Relaxed structures: amorphous Fe67P18Si10Ni5

A learned potential made each cell by melting and quenching, and DFT then relaxed it at 0 K.

A cell of the glass, with its volume free (67 Fe, 5 Ni, 18 P and 10 Si atoms), relaxed in r2SCAN:
100
Lattice="10.5325 0 0 0 10.5325 0 0 0 10.5325" pbc="T T T"
Fe 7.921 2.564 0.066
Fe 1.102 4.352 0.27
Fe 5.555 0.478 0.43
Ni 10.531 1.936 0.634
Fe 8.181 6.731 0.663
Fe 0.703 10.096 0.68
Fe 0.254 6.78 0.785
P 2.14 7.911 0.871
Fe 8.367 0.345 1.148
Fe 9.32 4.524 1.115
P 9.338 8.667 1.093
Fe 5.812 7.258 1.2
Fe 3.378 9.964 1.152
Fe 6.804 4.605 1.439
Fe 2.782 5.666 1.433
P 6.177 2.362 1.47
Fe 4.426 3.853 1.471
P 2.31 3.027 1.645
Si 5.537 9.4 2.171
Fe 4.161 1.477 2.395
Fe 3.77 7.842 2.44
Fe 1.743 0.991 2.541
Fe 8.295 2.549 2.53
P 0.436 5.34 2.575
P 10.013 1.158 2.688
Fe 7.705 8.81 2.823
Ni 6.512 0.702 2.883
Si 7.178 6.471 2.913
Fe 9.549 7.12 2.935
Fe 0.435 3.213 3.023
Fe 10.216 9.53 2.986
Fe 4.709 5.659 3.239
Fe 1.614 7.058 3.195
Fe 8.731 4.791 3.354
Si 1.951 9.347 3.387
Fe 6.055 3.403 3.523
Fe 3.262 3.336 3.741
Fe 4.107 10.035 3.967
Fe 5.677 7.892 4.083
P 2.717 1.23 4.602
P 7.337 1.638 4.631
Fe 2.591 5.408 4.728
Fe 0.411 0.506 4.791
Ni 6.587 5.538 4.846
Si 3.375 7.83 4.839
Fe 4.994 1.723 4.852
Fe 9.363 2.745 4.889
P 9.011 9.376 4.935
Fe 0.138 5.453 4.974
Ni 8.357 7.241 5.088
Fe 0.535 8.13 5.137
Fe 6.618 9.942 5.195
Fe 1.32 3.253 5.4
Si 4.828 4.169 5.433
P 8.57 4.918 5.552
Fe 2.294 9.668 5.913
Fe 6.991 3.345 5.994
Fe 4.647 6.383 6.175
P 6.373 7.718 6.226
Si 4.416 10.459 6.33
Fe 2.097 6.822 6.583
Fe 8.118 0.887 6.707
Ni 2.67 1.562 6.819
Si 0.174 1.716 6.821
Fe 10.13 9.971 6.914
Fe 3.078 4.262 6.953
P 0.963 4.994 7.13
Fe 7.452 5.759 7.249
Fe 10.079 6.918 7.156
Fe 5.492 1.878 7.285
Fe 9.516 3.85 7.257
Fe 8.168 8.535 7.309
Fe 3.789 8.441 7.626
Si 1.27 8.615 7.734
Fe 6.082 9.646 7.692
Fe 5.436 4.458 7.924
Si 7.444 2.93 8.208
P 3.74 6.127 8.178
P 3.566 2.666 8.496
Fe 1.225 3.093 8.52
Fe 5.932 7.138 8.612
Fe 9.41 1.648 8.686
Fe 0.996 0.428 8.842
Fe 4.165 0.441 8.815
P 8.891 10.122 8.815
P 8.254 7.017 8.939
Fe 6.989 0.759 9.144
Fe 9.99 5.592 9.175
Fe 1.675 6.604 9.257
Fe 10.122 8.373 9.4
Fe 7.555 4.872 9.57
Fe 2.523 9.265 9.569
P 9.801 3.476 9.709
Fe 5.495 2.835 9.821
Fe 3.28 4.492 9.752
P 5.101 9.09 9.758
Fe 7.423 8.934 10.142
Fe 3.915 7.25 10.207
Si 5.338 5.377 10.327
Fe 2.653 1.54 10.448

A cell of the glass, with its volume free (67 Fe, 5 Ni, 18 P and 10 Si atoms), relaxed in r2SCAN:
100
Lattice="10.5627 0 0 0 10.5627 0 0 0 10.5627" pbc="T T T"
Fe 2.753 4.76 0.025
Si 7.159 10.02 0.218
Ni 6.251 1.753 0.346
Fe 1.082 7.938 0.345
Fe 1.249 0.105 0.368
Si 9.194 5.12 0.497
P 0.311 2.204 0.69
Fe 3.569 0.71 0.88
Fe 9.422 9.308 0.855
Fe 8.679 2.838 1.029
P 3.118 2.968 1.234
Si 0.884 5.705 1.228
Si 3.066 6.822 1.207
Fe 5.201 7.985 1.321
P 6.664 6.222 1.432
Fe 4.809 4.953 1.721
Fe 9.578 7.014 1.866
Fe 5.521 10.394 1.959
Fe 7.925 0.577 2.116
P 6.716 2.782 2.224
Fe 7.432 8.411 2.24
Fe 3.02 9.193 2.156
P 0.746 9.372 2.157
Fe 10.199 0.879 2.465
Fe 10.556 3.733 2.517
Fe 1.947 1.526 2.631
Fe 7.974 4.792 2.56
Fe 4.575 2.475 2.725
Fe 2.329 4.673 2.668
Fe 1.365 7.332 3.083
Fe 3.997 6.799 3.332
Fe 9.541 8.943 3.486
Fe 8.587 2.512 3.602
Fe 3.953 0.34 3.832
Fe 6.265 6.408 3.785
P 8.569 6.559 3.899
Fe 5.299 8.835 3.865
P 7.27 9.932 3.878
Si 4.207 4.453 4.002
Fe 6.32 1.332 4.089
Fe 1.228 10.265 4.249
Fe 6.506 3.815 4.342
P 0.807 4.826 4.447
Fe 0.421 2.422 4.537
Si 3.021 8.606 4.54
Fe 9.037 0.405 4.916
Fe 9.194 4.535 4.929
P 2.478 1.676 5.013
Fe 2.4 6.27 5.012
Fe 7.85 8.284 5.23
Fe 10.34 6.838 5.266
Fe 4.612 2.467 5.613
Fe 4.969 5.505 5.749
P 10.2 9.172 5.702
Fe 2.505 3.966 5.794
P 9.011 2.46 5.871
Si 5.663 7.638 5.896
Fe 5.714 10.149 5.954
Fe 3.251 10.39 6.147
Fe 7.581 5.997 6.287
Ni 6.99 1.733 6.474
Fe 1.673 8.52 6.534
Fe 0.767 0.602 6.574
P 6.143 3.951 6.653
Fe 0.279 3.267 6.919
P 3.578 6.708 6.881
Si 8.015 10.073 6.91
Si 9.808 5.397 7.217
Fe 2.705 2.083 7.338
Fe 1.49 5.925 7.284
Fe 9.443 7.785 7.366
Fe 8.154 3.798 7.552
Ni 4.804 0.911 7.698
Fe 3.947 4.43 7.723
Fe 4.212 8.763 7.688
Fe 9.295 1.304 7.833
Fe 6.873 8.193 7.802
Fe 6.097 5.834 8.3
Fe 5.784 2.926 8.593
Si 1.758 3.95 8.618
Fe 2.674 10.52 8.613
Ni 6.981 0.587 8.712
P 1.747 7.848 8.695
Fe 0.319 9.746 8.761
Fe 0.907 1.692 9.004
Ni 8.486 5.925 8.959
Fe 8.595 9.373 9.037
Fe 3.532 6.53 9.207
P 7.825 2.49 9.408
Fe 9.901 3.597 9.352
Fe 3.569 2.405 9.542
Fe 0.522 5.825 9.469
P 5.33 7.899 9.497
P 9.663 7.618 9.824
Fe 4.99 10.345 9.77
P 4.846 4.58 9.869
Fe 9.251 0.858 10.266
Fe 3.287 8.817 10.301
Fe 7.429 7.599 10.406
Fe 6.965 4.483 10.519

A cell of the glass, with its volume free (67 Fe, 5 Ni, 18 P and 10 Si atoms), relaxed in r2SCAN:
100
Lattice="10.532 0 0 0 10.532 0 0 0 10.532" pbc="T T T"
Si 3.7 6.094 0.019
Fe 8.083 9.744 0.02
Fe 8.458 2.336 0.137
Fe 0.918 9.719 0.068
P 3.122 0.129 0.437
Fe 1.402 6.948 0.398
P 10.269 1.129 0.645
Fe 4.236 2.17 0.697
Fe 5.724 7.121 0.658
Fe 0.419 3.426 0.878
Si 8.065 7.192 0.915
Fe 5.954 0.435 1.022
Fe 7.356 4.821 0.95
Fe 4.983 4.535 1.357
Fe 9.89 5.935 1.476
Si 6.631 2.64 1.642
Fe 1.811 1.603 1.674
Fe 9.831 8.822 1.742
Fe 8.225 0.724 1.909
Ni 3.382 6.864 2.106
Fe 4.898 8.853 2.126
Fe 2.173 9.177 2.122
P 3.04 3.382 2.213
Fe 8.929 3.405 2.231
Si 7.341 9.062 2.266
Ni 1.651 5.086 2.355
Ni 0.03 0.322 2.723
Fe 3.811 0.479 2.659
Si 0.868 7.26 2.67
Fe 6.303 6.373 2.822
P 8.399 5.414 3.129
Fe 4.985 2.418 3.219
Fe 0.582 2.896 3.4
Fe 6.074 0.147 3.465
Fe 8.876 7.6 3.506
P 9.017 1.704 3.724
Fe 6.645 4.062 3.729
Fe 4.037 4.829 3.71
P 1.864 0.347 3.832
P 4.547 7.215 3.951
Fe 10.42 5.657 4.192
Fe 8.591 10.003 4.246
Fe 6.528 8.261 4.333
Fe 0.651 8.876 4.435
Fe 3.45 9.144 4.447
Fe 2.778 2.395 4.517
P 1.79 4.628 4.538
Fe 2.353 6.888 4.495
Fe 9 3.672 4.744
Fe 7.102 1.863 5.061
Fe 10.496 1.03 5.227
Fe 4.57 0.767 5.272
Ni 8.044 5.981 5.282
Fe 5.505 5.663 5.368
Si 4.931 3.149 5.483
P 9.866 7.423 5.571
P 6.592 10.165 5.65
Fe 2.051 0.053 6.007
Fe 0.794 3.352 6.075
Fe 3.209 4.578 6.187
Fe 5.065 8.365 6.24
Si 7.154 4.055 6.278
Fe 7.864 8.32 6.342
Fe 1.113 6.068 6.578
Fe 8.461 0.256 6.779
Fe 2.567 8.212 6.801
Fe 8.976 2.529 6.878
Si 9.606 4.77 6.926
Fe 0.112 9.366 6.892
P 4.172 6.429 6.996
Fe 3.34 1.898 7.144
P 3.985 10.107 7.231
Fe 6.029 1.845 7.376
Fe 6.706 6.343 7.371
Si 0.799 1.412 7.475
Fe 5.144 4.226 7.713
Fe 9.332 6.935 7.748
Fe 6.302 9.613 7.949
Fe 1.988 3.779 8.118
P 8.721 9.151 8.335
Fe 2.575 6.095 8.522
Fe 2.095 10.145 8.526
Fe 7.904 4.234 8.602
P 7.905 1.718 8.651
Ni 4.863 7.292 8.835
P 1.249 7.925 8.766
Fe 9.821 0.493 9.046
Fe 10.296 3.038 8.953
P 3.942 2.854 9.104
Fe 4.495 0.527 9.21
Fe 0.319 5.528 9.192
Fe 7.282 7.774 9.273
Si 6.111 5.461 9.594
Fe 1.814 1.712 9.707
Fe 6.114 2.986 9.805
Fe 9.814 7.886 9.98
P 5.602 9.17 10.148
P 9.258 4.518 10.433
Fe 2.499 4.057 10.531
Fe 3.303 8.459 10.456

A cell of the glass, with its volume free (67 Fe, 5 Ni, 18 P and 10 Si atoms), relaxed in r2SCAN:
100
Lattice="10.5324 0 0 0 10.5324 0 0 0 10.5324" pbc="T T T"
Fe 2.952 9.452 0.14
Fe 6.139 4.537 0.169
P 8.64 8.67 0.151
P 2.126 7.342 0.314
Fe 2.812 1.924 0.597
P 4.857 2.763 0.59
Fe 5.055 0.593 0.731
Fe 0.381 2.512 0.747
Si 5.063 6.515 0.678
P 1.923 4.212 0.933
Fe 7.683 6.547 0.853
Fe 5.72 8.783 1.043
Si 7.253 0.491 1.598
Fe 10.082 7.34 1.553
Fe 8.765 2.341 1.721
Fe 9.925 10.445 1.754
Fe 4.091 4.417 1.898
P 7.924 4.469 1.877
Fe 6.286 2.847 2.233
Fe 10.26 4.69 2.16
Fe 1.959 6.113 2.192
Fe 7.95 8.853 2.239
P 3.726 9.993 2.158
Fe 1.664 0.624 2.332
Fe 1.593 8.667 2.289
Fe 6.092 5.444 2.705
Fe 4.105 7.636 2.65
Fe 2.2 3.196 2.842
Fe 4.139 1.692 3.007
P 6.357 7.667 3.199
Fe 8.425 6.36 3.339
Fe 5.73 9.934 3.304
Fe 10.476 2.369 3.376
P 9.736 8.733 3.551
Ni 8.19 0.441 3.722
Fe 3.593 5.501 3.934
Ni 0.286 6.835 3.874
Fe 7.813 3.598 3.976
P 6.211 1.597 4.064
Si 1.14 4.745 4.145
Fe 0.279 0.052 4.382
P 2.221 1.479 4.402
Si 2.415 7.518 4.403
Fe 3.166 9.804 4.377
Fe 5.313 3.827 4.46
Fe 7.73 8.543 4.913
Fe 6.417 6.155 5.048
Fe 4.853 8.149 4.986
P 9.06 2.006 5.074
Fe 2.898 3.559 5.316
Ni 9.857 4.214 5.322
Fe 4.371 1.52 5.585
Fe 6.225 10.43 5.618
Fe 0.549 8.533 5.746
Fe 9.284 6.53 5.77
Fe 0.605 1.99 5.972
Fe 6.947 2.277 6.091
Fe 1.407 5.992 6.084
Si 7.71 4.556 6.215
Ni 4.209 5.645 6.201
Fe 8.729 0.119 6.285
Fe 2.433 0.319 6.428
Fe 2.805 7.852 6.793
Si 5.091 3.634 6.859
P 0.286 10.491 6.943
P 8.878 8.417 7.013
Fe 4.366 9.661 7.135
Fe 1.077 3.947 7.182
P 5.215 7.409 7.17
Fe 7.386 6.779 7.256
Si 2.976 2.429 7.446
Fe 9.166 2.676 7.352
Fe 6.81 9.284 7.591
Fe 9.472 5.119 7.806
Si 0.536 7.281 7.907
Si 2.801 5.449 7.954
P 7.739 1.015 8.121
Fe 5.465 1.151 8.055
Fe 7.029 3.432 8.334
Fe 1.714 9.406 8.357
Fe 0.948 1.537 8.451
Fe 5.272 5.585 8.564
Fe 9.499 9.92 8.759
Fe 3.209 0.724 9.065
Ni 4.489 3.232 9.062
P 10.407 3.467 9.111
P 7.506 5.544 9.141
Fe 3.887 7.689 9.203
Fe 2.084 3.532 9.341
Fe 9.2 6.984 9.354
P 5.005 9.738 9.439
Fe 6.518 7.712 9.5
Fe 9.191 1.608 9.803
Fe 7.19 10.196 9.914
Fe 3.276 5.478 10.203
Fe 0.383 8.524 10.153
Fe 6.932 2.136 10.341
Si 0.996 0.288 10.441
Fe 8.808 4.21 10.385
Fe 0.386 5.615 10.388
